Relaxed structures from a DFT study of C on O's site next to Mg on Si's site in SiO2 (P3221)

They can include metastable forms, forms that only their symmetry keeps from distorting, and reference structures, such as a clean host or a free molecule. Many lattices were held, and may come from another functional. Learned potentials proposed many of the starting structures, and made any amorphous part.

A supercell with the defect (1 C, 1 Mg, 47 O and 23 Si atoms, charge +1, net moment 1 μB), relaxed in r2SCAN:
72
Lattice="0 -8.5203 -5.416 0 8.5203 -5.416 9.8384 0 -5.416" pbc="T T T"
O 8.31 0.729 -13.95
O 6.312 -0.916 -13.467
O 8.713 3.226 -13.374
Si 7.416 0.03 -12.78
Si 9.748 4.245 -12.665
O 8.398 -0.925 -11.9
O 6.606 1.098 -11.905
O 8.839 5.345 -11.936
Mg 7.621 -4.476 -11.823
O 9.379 -3.478 -11.617
O 5.809 3.62 -11.585
O 3.084 -0.587 -11.266
Si 8.859 -2.064 -10.881
Si 6.247 2.256 -10.83
Si 3.703 -1.974 -10.703
Si 8.774 6.401 -10.728
O 2.642 2.801 -10.37
O 7.47 -5.927 -10.241
O 7.524 -2.742 -10.169
O 5.173 -1.659 -10.1
O 7.556 2.565 -9.971
O 5.021 1.768 -9.878
O 7.654 5.965 -9.655
O 2.81 -2.624 -9.521
Si 8.649 -6.347 -9.169
Si 3.602 2.18 -9.224
Si 6.258 -2.374 -9.142
Si 6.244 6.304 -8.989
Si 1.402 -2.438 -8.755
Si 8.592 2.016 -8.838
O 5.676 -3.759 -8.556
O 8.19 0.476 -8.445
O 2.991 0.902 -8.429
O 3.809 3.378 -8.137
O 5.953 5.027 -7.992
O 1.106 -3.815 -7.878
O 6.646 -1.459 -7.882
O 3.858 -5.482 -7.836
O 1.452 -1.188 -7.745
O 8.52 2.899 -7.546
Si 4.81 -4.302 -7.284
Si 7.421 -0.2 -7.213
Si 2.335 0.057 -7.208
Si 4.709 4.302 -7.214
O 1.388 -7.154 -6.709
C 0.764 -4.132 -6.61
O 3.881 -3.143 -6.637
O 6.338 0.812 -6.516
O 3.836 5.417 -6.46
O 1.315 0.973 -6.368
O 3.483 -0.567 -6.233
O 5.619 3.377 -6.194
O 0.861 3.533 -6.168
O 8.389 -0.699 -6.002
Si 1.23 -5.837 -5.76
Si 3.757 -1.992 -5.502
Si 6.083 1.976 -5.45
Si 1.24 2.21 -5.328
O 5.145 -1.96 -4.696
O 2.715 2.431 -4.699
O 0.142 -6.232 -4.627
O 0.122 -1.523 -4.472
O 0.314 6.406 -4.482
O 2.608 -2.32 -4.412
O 5.126 1.564 -4.262
O 0.203 1.914 -4.15
Si 3.711 1.902 -3.551
Si 1.279 -2.151 -3.523
O 0.826 -3.604 -2.99
O 3.272 0.515 -2.866
O 1.377 -1.144 -2.273
Si 2.268 0.064 -1.684

A supercell with the defect (1 C, 1 Mg, 95 O and 47 Si atoms, charge +1, net moment 1 μB), relaxed in r2SCAN:
144
Lattice="-12.2981 4.2602 0 -2.4596 -12.7805 0 7.3788 4.2602 10.8321" pbc="T T T"
Si -3.595 -6.222 0.001
Si -11.058 -2.105 0.019
Si -8.571 2.264 0.046
Si -6.075 -10.55 0.053
Si -1.126 -2.083 0.114
O -7.072 -6.061 0.627
O -2.124 -6.072 0.606
O -12.049 -5.959 0.627
O -9.588 -1.831 0.634
O -4.633 -10.235 0.704
O -4.636 -1.663 0.665
O -7.11 2.548 0.661
O -12.028 2.153 0.935
O -2.183 -11.099 1.104
O -9.576 -6.682 1.145
O -7.082 -2.375 1.111
O -4.604 -6.764 1.155
O -12.039 -2.571 1.207
O -2.226 -2.461 1.231
O -9.515 1.628 1.215
O -4.639 1.801 1.225
Si -3.62 -10.861 1.797
Si -6.077 -6.587 1.775
Si -11.032 -6.424 1.794
Si -8.54 -2.243 1.782
Si -3.69 -2.218 1.827
Si -6.115 2.037 1.825
Si -1.219 -6.606 1.854
Si -10.895 1.833 2.043
O -1.793 -8.072 2.322
O -1.724 0.507 2.348
O -6.58 -7.974 2.422
O -8.936 -3.663 2.441
O -6.63 0.639 2.436
O -11.518 -7.815 2.457
O -4.192 -3.626 2.471
O -10.969 -5.268 2.929
O -6.06 -5.473 2.961
O -8.498 -1.128 2.961
O -11.168 0.464 2.969
O -6.084 3.152 2.994
O -3.514 -9.874 3.072
O -1.286 -5.628 3.084
O -3.623 -1.172 3.058
O 1.481 -1.182 3.066
Si -2.609 -8.641 3.582
Si -7.529 -8.54 3.61
Si -5.172 -4.297 3.563
Si -9.991 -4.151 3.57
Si -2.522 -0.123 3.599
Si -7.536 -0.002 3.605
Si -9.911 4.289 3.645
O -10.831 -2.851 4.066
O -8.377 -7.324 4.247
C 0.825 -4.143 4.238
O -3.621 -7.548 4.256
O -6.08 -3.222 4.315
O -8.461 1.125 4.301
O 1.431 1.135 4.322
Mg -2.043 -4.631 4.419
O -1.439 -0.963 4.484
O -3.294 0.992 4.453
O -4.09 -4.981 4.628
O -0.422 -3.521 4.684
O -6.55 -0.653 4.711
O -4.137 3.53 4.72
O -1.608 -9.116 4.763
O -9.17 -4.835 4.791
O -8.921 3.687 4.771
Si 1.297 -5.874 5.101
Si -3.796 -6.434 5.381
Si -8.573 -6.209 5.4
Si -6.137 -2.035 5.424
Si -8.472 2.287 5.43
Si 1.354 2.29 5.45
Si -0.912 -2.107 5.463
Si -3.546 2.229 5.464
O -2.35 -5.948 5.99
O -9.641 -1.552 5.998
O -6.998 2.468 6.04
O -7.146 -5.905 6.102
O -4.669 -1.891 6.08
O -2.134 2.649 6.116
O 2.781 2.562 6.147
O 0.132 -6.288 6.166
O -2.202 -2.738 6.262
O 0.302 -1.571 6.327
O -7.217 -2.439 6.543
O -4.776 -6.819 6.556
O 2.793 -2.403 6.604
O -4.558 1.734 6.626
O 0.318 1.806 6.586
O -7.079 5.985 6.551
Si -1.184 -6.371 7.081
Si -3.561 -2.37 7.147
Si -8.678 -2.15 7.173
Si -6.038 1.96 7.234
Si -1.116 2.106 7.244
Si -6.199 -6.49 7.269
Si 3.802 1.992 7.266
Si 1.395 -2.192 7.365
O -1.608 -7.776 7.752
O 3.132 -7.8 7.852
O -4.028 -3.723 7.898
O 0.843 -3.611 7.892
O -6.591 0.576 7.852
O 3.269 0.599 7.883
O -1.662 0.737 7.881
O -4.257 4.915 7.905
O -3.315 -1.21 8.225
O -1.114 -5.289 8.262
O -6.007 -5.375 8.412
O 3.715 -5.31 8.353
O -6.039 3.072 8.403
O -1.001 3.238 8.382
O 3.954 3.051 8.476
O 1.461 -1.154 8.582
Si -0.136 -4.245 9.017
Si -7.597 0.046 9.008
Si -2.565 0.001 8.992
Si -0.065 4.399 8.971
Si 2.413 -8.556 9.098
Si -5.056 -4.241 9.054
Si 2.371 0.064 9.116
Si -5.119 4.204 9.08
O -5.965 -3.021 9.58
O 3.794 -3.011 9.595
O -1.031 5.522 9.614
O -1.089 -3.126 9.671
O -3.608 1.017 9.686
O 1.417 1.248 9.652
O 1.435 -7.5 9.828
O -6.044 5.31 9.794
O 0.755 -4.967 10.142
O -1.61 -0.599 10.146
O 0.881 3.789 10.129
O -6.723 -0.602 10.202
O -4.139 3.548 10.176
O 5.913 3.587 10.191
O -4.259 -4.87 10.312
O 3.291 -0.506 10.314
Si -6.119 -1.967 10.804
Si -1.159 -1.987 10.822
Si 1.311 2.383 10.794

A supercell with the defect (1 C, 1 Mg, 47 O and 23 Si atoms, charge +1, net moment 1 μB), relaxed in r2SCAN:
72
Lattice="0 -8.5203 -5.416 0 8.5203 -5.416 9.8384 0 -5.416" pbc="T T T"
O 8.306 0.718 -13.937
O 6.31 -0.936 -13.45
O 8.725 3.216 -13.368
Si 7.408 0.021 -12.767
Si 9.747 4.255 -12.667
O 8.823 5.353 -11.952
O 8.394 -0.924 -11.88
O 6.594 1.091 -11.897
Mg 7.673 -4.502 -11.751
O 9.403 -3.474 -11.605
O 5.795 3.611 -11.576
O 3.113 -0.591 -11.274
Si 8.882 -2.059 -10.872
Si 6.236 2.249 -10.819
Si 3.716 -1.98 -10.698
Si 8.766 6.396 -10.731
O 2.645 2.812 -10.352
O 7.474 -5.938 -10.227
O 7.558 -2.75 -10.145
O 5.195 -1.679 -10.11
O 7.547 2.559 -9.965
O 5.013 1.763 -9.861
O 7.648 5.965 -9.655
O 2.817 -2.597 -9.501
Si 8.656 -6.362 -9.157
Si 3.588 2.16 -9.208
Si 6.275 -2.379 -9.135
Si 6.225 6.315 -9.016
Si 1.394 -2.44 -8.756
Si 8.591 2.024 -8.835
O 5.693 -3.761 -8.543
O 2.955 0.862 -8.465
O 8.203 0.481 -8.435
O 3.777 3.31 -8.068
O 5.859 5.021 -8.087
O 1.114 -3.823 -7.88
O 6.647 -1.45 -7.882
O 3.852 -5.468 -7.845
O 1.402 -1.194 -7.739
O 8.523 2.911 -7.545
Si 4.811 -4.299 -7.28
Si 7.424 -0.194 -7.208
Si 2.294 0.054 -7.222
Si 4.695 4.291 -7.219
O 1.407 -7.157 -6.697
C 0.782 -4.135 -6.608
O 3.886 -3.135 -6.635
O 6.339 0.823 -6.522
O 1.291 1.001 -6.394
O 3.828 5.393 -6.439
O 3.437 -0.561 -6.24
O 5.66 3.404 -6.205
O 0.859 3.562 -6.158
O 8.386 -0.695 -5.994
Si 1.241 -5.84 -5.752
Si 3.762 -1.972 -5.51
Si 6.085 1.988 -5.458
Si 1.231 2.225 -5.336
O 5.173 -1.873 -4.752
O 2.707 2.432 -4.707
O 0.14 -6.239 -4.629
O 0.164 -1.511 -4.487
O 0.314 6.381 -4.496
O 2.649 -2.327 -4.386
O 5.117 1.583 -4.276
O 0.198 1.924 -4.156
Si 3.705 1.913 -3.558
Si 1.303 -2.149 -3.521
O 0.823 -3.597 -2.997
O 3.279 0.524 -2.87
O 1.392 -1.145 -2.269
Si 2.286 0.063 -1.682

A supercell with the defect (1 C, 1 Mg, 47 O and 23 Si atoms, charge +1, net moment 1 μB), relaxed in HSE06:
72
Lattice="0 -8.5203 -5.416 0 8.5203 -5.416 9.8384 0 -5.416" pbc="T T T"
O 8.317 0.745 -13.937
O 6.329 -0.903 -13.481
O 8.728 3.244 -13.4
Si 7.43 0.029 -12.779
Si 9.769 4.241 -12.672
O 8.412 -0.944 -11.923
O 6.629 1.076 -11.88
O 8.865 5.319 -11.914
Mg 7.614 -4.477 -11.824
O 9.381 -3.487 -11.604
O 5.825 3.597 -11.604
O 3.069 -0.609 -11.27
Si 8.848 -2.073 -10.887
Si 6.236 2.24 -10.83
Si 3.689 -1.988 -10.702
Si 8.767 6.384 -10.724
O 2.616 2.812 -10.352
O 7.458 -5.932 -10.236
O 7.498 -2.741 -10.203
O 5.147 -1.661 -10.085
O 4.988 1.757 -9.912
O 7.514 2.559 -9.939
O 7.624 5.953 -9.681
O 2.783 -2.642 -9.537
Si 8.648 -6.343 -9.176
Si 6.253 -2.369 -9.152
Si 3.594 2.193 -9.228
Si 6.239 6.307 -8.98
Si 8.579 2.027 -8.834
Si 1.394 -2.435 -8.747
O 5.689 -3.749 -8.551
O 8.207 0.488 -8.427
O 2.995 0.934 -8.406
O 3.84 3.4 -8.166
O 5.969 5.047 -7.959
O 6.667 -1.452 -7.907
O 3.877 -5.473 -7.85
O 1.109 -3.796 -7.85
O 1.475 -1.174 -7.762
O 8.521 2.915 -7.55
Si 4.829 -4.305 -7.287
Si 7.435 -0.206 -7.214
Si 2.354 0.058 -7.205
Si 4.722 4.303 -7.213
O 1.406 -7.147 -6.708
C 0.748 -4.13 -6.6
O 3.908 -3.153 -6.626
O 6.354 0.797 -6.51
O 3.844 5.4 -6.449
O 3.51 -0.58 -6.254
O 1.335 0.943 -6.335
O 5.621 3.358 -6.21
O 0.886 3.5 -6.206
O 8.395 -0.724 -6.012
Si 1.221 -5.834 -5.763
Si 3.755 -1.997 -5.505
Si 6.084 1.966 -5.458
Si 1.237 2.199 -5.328
O 5.11 -1.974 -4.653
O 2.695 2.427 -4.673
O 0.125 -6.25 -4.649
O 2.57 -2.303 -4.455
O 0.081 -1.531 -4.453
O 0.284 6.404 -4.447
O 5.11 1.56 -4.285
O 0.172 1.938 -4.175
Si 1.268 -2.136 -3.533
Si 3.714 1.905 -3.549
O 0.843 -3.585 -2.978
O 3.298 0.525 -2.844
O 1.385 -1.119 -2.3
Si 2.277 0.07 -1.683

A supercell with the defect (1 C, 1 Mg, 47 O and 23 Si atoms, charge +1, net moment 1 μB), relaxed in PBEsol:
72
Lattice="0 -8.5203 -5.416 0 8.5203 -5.416 9.8384 0 -5.416" pbc="T T T"
O 8.295 0.703 -13.981
O 6.269 -0.917 -13.438
O 8.692 3.196 -13.338
Si 7.404 0.033 -12.783
Si 9.73 4.244 -12.656
O 8.402 -0.919 -11.906
O 6.611 1.121 -11.908
O 8.804 5.35 -11.939
Mg 7.6 -4.462 -11.842
O 9.385 -3.479 -11.635
O 5.818 3.655 -11.575
O 3.087 -0.559 -11.248
Si 8.873 -2.059 -10.884
Si 6.261 2.281 -10.825
Si 3.716 -1.956 -10.703
Si 8.785 6.415 -10.726
O 2.653 2.803 -10.401
O 7.47 -5.909 -10.244
O 7.541 -2.757 -10.169
O 5.2 -1.633 -10.117
O 7.581 2.603 -9.97
O 5.041 1.774 -9.864
O 7.695 5.985 -9.607
O 2.846 -2.627 -9.503
Si 8.647 -6.353 -9.167
Si 3.6 2.182 -9.237
Si 6.264 -2.379 -9.146
Si 6.253 6.302 -8.977
Si 1.42 -2.435 -8.757
Si 8.601 2.015 -8.831
O 5.663 -3.774 -8.582
O 8.182 0.46 -8.478
O 2.998 0.893 -8.44
O 3.779 3.391 -8.143
O 5.976 5.005 -7.983
O 1.118 -3.824 -7.882
O 6.647 -1.481 -7.863
O 3.853 -5.506 -7.815
O 1.441 -1.189 -7.73
O 8.532 2.875 -7.512
Si 4.803 -4.301 -7.289
Si 7.423 -0.199 -7.218
Si 2.335 0.063 -7.205
Si 4.697 4.304 -7.214
O 1.357 -7.158 -6.724
O 3.859 -3.135 -6.657
C 0.75 -4.134 -6.623
O 6.324 0.811 -6.53
O 3.826 5.441 -6.477
O 1.299 0.991 -6.382
O 3.484 -0.551 -6.211
O 5.596 3.377 -6.179
O 0.866 3.568 -6.146
O 8.402 -0.675 -5.997
Si 1.218 -5.827 -5.775
Si 3.762 -1.993 -5.499
Si 6.082 1.971 -5.445
Si 1.249 2.224 -5.325
O 5.176 -1.979 -4.719
O 2.743 2.445 -4.719
O 0.156 -6.231 -4.607
O 0.151 -1.5 -4.487
O 0.354 6.411 -4.513
O 2.636 -2.34 -4.38
O 5.143 1.53 -4.24
O 0.228 1.914 -4.128
Si 1.283 -2.163 -3.515
Si 3.713 1.886 -3.55
O 0.797 -3.624 -3.012
O 3.25 0.487 -2.888
O 1.36 -1.176 -2.237
Si 2.252 0.059 -1.68

A supercell with the defect (1 C, 1 Mg, 47 O and 23 Si atoms, charge +1, net moment 1 μB), relaxed in RPBE:
72
Lattice="0 -8.5203 -5.416 0 8.5203 -5.416 9.8384 0 -5.416" pbc="T T T"
O 8.282 0.675 -13.973
O 6.266 -0.982 -13.39
O 8.692 3.173 -13.309
Si 7.377 0.023 -12.764
Si 9.719 4.252 -12.645
O 8.774 5.383 -11.976
Mg 7.624 -4.469 -11.858
O 6.524 1.12 -11.945
O 8.398 -0.864 -11.837
O 9.384 -3.456 -11.645
O 5.814 3.679 -11.551
O 3.117 -0.523 -11.243
Si 8.899 -2.035 -10.856
Si 6.265 2.284 -10.831
Si 3.731 -1.937 -10.707
Si 8.778 6.429 -10.736
O 2.683 2.807 -10.398
O 7.495 -5.915 -10.246
O 7.587 -2.735 -10.102
O 5.228 -1.624 -10.136
O 7.647 2.57 -10.055
O 5.084 1.797 -9.802
O 7.72 5.964 -9.588
O 2.862 -2.609 -9.497
Si 3.607 2.159 -9.215
Si 8.656 -6.374 -9.148
Si 6.269 -2.368 -9.126
Si 6.253 6.285 -9
Si 8.619 1.986 -8.865
Si 1.414 -2.436 -8.774
O 5.666 -3.779 -8.583
O 8.169 0.432 -8.498
O 3.004 0.822 -8.491
O 3.713 3.323 -8.056
O 5.912 4.949 -8.079
O 1.111 -3.849 -7.912
O 3.844 -5.504 -7.806
O 6.585 -1.467 -7.821
O 1.395 -1.199 -7.725
O 8.52 2.869 -7.561
Si 4.8 -4.293 -7.282
Si 7.394 -0.182 -7.215
Si 2.306 0.06 -7.224
Si 4.666 4.295 -7.214
O 1.346 -7.159 -6.721
O 3.85 -3.12 -6.655
C 0.77 -4.127 -6.625
O 6.291 0.856 -6.559
O 1.28 1.056 -6.458
O 3.812 5.464 -6.496
O 3.432 -0.534 -6.185
O 5.6 3.424 -6.146
O 0.84 3.622 -6.084
O 8.374 -0.642 -5.976
Si 1.234 -5.834 -5.755
Si 3.778 -1.975 -5.49
Si 6.082 1.994 -5.437
Si 1.258 2.24 -5.335
O 5.235 -1.902 -4.783
O 2.769 2.455 -4.749
O 0.184 -6.256 -4.573
O 0.37 6.425 -4.554
O 0.238 -1.492 -4.513
O 2.718 -2.369 -4.309
O 5.165 1.53 -4.217
O 0.272 1.857 -4.12
Si 3.716 1.89 -3.554
Si 1.324 -2.179 -3.496
O 0.803 -3.643 -3.013
O 3.235 0.482 -2.909
O 1.362 -1.197 -2.204
Si 2.254 0.061 -1.678
